Relaxed structures: InP0.5625Sb0.4375/In0.125Al0.875Sb on In0.125Al0.875Sb(001)

Each layer is strained to the substrate's lattice, and an alloy is one quasirandom cell.

Bulk InP0.5625Sb0.4375, strained in its (001) plane (16 In, 9 P and 7 Sb atoms), relaxed in r2SCAN+rVV10:
32
Lattice="8.7823 0 0 0 8.7823 0 0 0 12.1874" pbc="T T T"
In 0.156 0.154 0.762
In 0.037 4.25 0.887
In 4.216 8.781 0.924
In 4.378 4.377 1.04
Sb 6.628 0.027 2.349
P 2.131 0.046 2.384
P 6.644 4.331 2.37
P 2.156 4.35 2.37
In 2.063 6.581 3.681
In 2.177 2.209 3.817
In 6.757 6.444 3.845
In 6.591 2.305 3.976
P 0.057 2.216 5.288
P 4.321 2.223 5.276
P 0.083 6.564 5.298
Sb 4.349 6.572 5.299
In 0.123 0.01 6.668
In 0.146 4.382 6.696
In 4.249 0.166 6.811
In 4.229 4.236 6.844
P 2.139 0.053 8.286
Sb 6.623 0.063 8.297
P 2.136 4.343 8.296
Sb 6.624 4.336 8.299
In 2.176 6.573 9.618
In 2.06 2.217 9.778
In 6.574 6.593 9.906
In 6.762 2.198 10.076
P 0.106 2.232 11.471
Sb 4.33 2.22 11.457
Sb 0.076 6.566 11.464
Sb 4.291 6.551 11.464

A superlattice of the two layers (20 Al, 28 In, 15 P and 33 Sb atoms), relaxed in r2SCAN:
96
Lattice="8.7823 0 0 0 8.7823 0 0 0 36.9035" pbc="T T T"
In 0.144 0.012 0.729
In 4.231 8.75 0.79
In 0.004 4.373 0.877
In 4.395 4.414 0.968
P 2.162 0.004 2.303
Sb 6.604 0.009 2.297
P 2.167 4.389 2.311
P 6.623 4.366 2.356
In 2.176 2.205 3.732
In 2.098 6.583 3.678
In 6.735 6.462 3.846
In 6.591 2.3 3.918
P 0.063 2.214 5.235
P 4.314 2.223 5.231
P 0.087 6.567 5.269
Sb 4.353 6.576 5.326
In 0.121 0.013 6.645
In 0.137 4.376 6.673
In 4.245 0.185 6.803
In 4.228 4.221 6.834
P 2.132 0.055 8.274
Sb 6.626 0.069 8.291
P 2.129 4.337 8.286
Sb 6.623 4.331 8.306
In 2.169 6.575 9.613
In 2.06 2.212 9.778
In 6.57 6.6 9.914
In 6.774 2.19 10.088
P 0.118 2.224 11.486
Sb 4.33 2.198 11.461
Sb 0.078 6.573 11.481
Sb 4.278 6.567 11.476
In 0.166 0.159 12.992
In 0.047 4.245 13.088
In 4.195 0.003 13.159
In 4.365 4.368 13.21
P 6.625 4.32 14.528
Sb 6.627 0.031 14.569
P 2.169 4.335 14.586
P 2.12 0.055 14.658
In 2.064 6.553 15.925
In 6.74 6.413 16.014
In 2.188 2.235 16.111
In 6.582 2.329 16.174
P 0.014 2.326 17.548
P 0.043 6.447 17.507
Sb 4.367 6.567 17.528
P 4.37 2.233 17.599
Al 0.047 4.393 18.806
In 0.014 8.771 18.799
Al 4.377 0.157 18.864
Al 4.348 4.251 18.929
Sb 6.616 4.453 20.329
Sb 6.515 8.729 20.409
Sb 2.266 0.027 20.485
Sb 2.166 4.367 20.463
Al 2.179 2.204 22.031
In 6.615 2.224 22.014
Al 2.212 6.58 21.978
Al 6.573 6.567 21.959
Sb 4.397 6.581 23.533
Sb 8.779 6.592 23.512
Sb 4.318 2.2 23.615
Sb 0.085 2.193 23.658
Al 0.014 4.424 25.114
Al 4.383 4.408 25.097
Al 0.01 8.752 25.12
Al 4.384 8.765 25.105
Sb 2.212 4.408 26.646
Sb 6.575 4.397 26.628
Sb 6.585 8.778 26.644
Sb 2.201 8.769 26.663
Al 2.213 2.207 28.182
Al 6.573 2.203 28.177
Al 2.213 6.579 28.187
Al 6.572 6.581 28.18
Sb -0.001 2.269 29.686
Sb 0.007 6.513 29.67
Sb 4.386 6.595 29.735
Sb 4.396 2.189 29.757
Al 0.005 4.402 31.284
Al 4.393 4.409 31.273
In 0.027 8.773 31.324
Al 4.374 8.766 31.305
Sb 2.207 4.398 32.817
Sb 6.583 4.476 32.804
Sb 6.497 8.69 32.894
Sb 2.295 8.778 32.981
Al 2.234 2.257 34.424
Al 2.212 6.526 34.446
In 6.544 2.213 34.464
Al 6.572 6.561 34.479
Sb 0.101 2.238 35.981
Sb 0.015 6.543 35.971
Sb 4.376 6.522 36.009
Sb 4.284 2.25 36.101
